Relaxed structures from a DFT study of a free-standing 0.47 nm thick (111) film of Ag (Fm-3m); 2 atomic layers

They can include metastable forms, forms that only their symmetry keeps from distorting, and reference structures, such as a clean host or a free molecule. Many lattices were held, and may come from another functional.

A film (2 Ag atoms), relaxed in r2SCAN:
2
Lattice="2.9027 0 0 1.4514 2.5138 0 0 0 17.4" pbc="T T F"
Ag 1.451 0.838 7.5
Ag 0 0 9.9
